Crystal record: Ca3PBrCl2 (P4/mmm)

This crystal was modelled from Ca3PBr3 (Pm-3m; itself a constructed crystal) by replacing 66.7% of the Br by Cl in an ordered pattern.

How was it computed?
Structure relaxed by HSE06 in the program VASP. Relaxed separately: r2SCAN (VASP) and the machine-learned potential PET-OMAD-S.

Computing times, on virtual CPUs of a shared Intel Xeon server
Method | k-points | One run
HSE06 (VASP) | 3×3×3 | 5.4 min on 2 CPUs
r2SCAN (VASP) | 4×4×4 | 1.7 min on 1 CPU
LAK (VASP) | 4×4×4 | 2.6 min on 1 CPU
LC-ωPBE (VASP) | 3×3×3 | 2.8 min on 16 CPUs
PET-OMAD-S | n/a | under 1 s on 1 CPU
One run is the wall time to compute the 7-atom cell from scratch, at fixed geometry with those k-points, plus any analysis of its bands, orbitals and charges, which differs between methods. Semilocal runs correct the energies, forces and stresses of HSE06 (VASP) and LC-ωPBE (VASP) for a coarse k-mesh, and a single run's time leaves them out.

The formation energy's elemental references include the Br2 molecule and orthorhombic P. The HSE06 k-mesh is coarse, which can put its gap about 0.05 eV off.

Where are the atoms?
{"space_group": "P4/mmm (No. 123)", "abc_angstrom": [5.81, 5.81, 5.676], "angles": [90, 90, 90], "sites": [["P", "1d", 0.5, 0.5, 0.5], ["Ca", "2e", 0, 0.5, 0.5], ["Ca", "1c", 0.5, 0.5, 0], ["Cl", "2f", 0, 0.5, 0], ["Br", "1b", 0, 0, 0.5]]}

What is known of its stability?
At 0 K, PBEsol in the program VASP finds no imaginary vibration at the zone centre. Its HSE06 energy of mixing from Ca3PBr3 and Ca3PCl3 in the Pm-3m structure is +4 meV/atom.

What does the calculation predict?
Property | Method and value
Band gap (eV) | HSE06 gives 2.66, r2SCAN gives 2.06
Formation energy (eV/atom) | HSE06 gives −2.078, r2SCAN gives −2.235, PET-OMAD-S gives −1.999
Volume per atom (Å³) | HSE06 gives 27.37, r2SCAN gives 27.17, PET-OMAD-S gives 26.19
Bulk modulus (GPa) | HSE06 gives 41, r2SCAN gives 43, PET-OMAD-S gives 44

In HSE06 the gap is direct; the valence edge is mainly P p; the conduction edge is mainly Ca d. LC-ωPBE typically makes a semiconductor's gap 4.5 eV too wide. The hybrid LC-ωPBE in the program VASP disagrees on the band gap, giving 7.47 eV.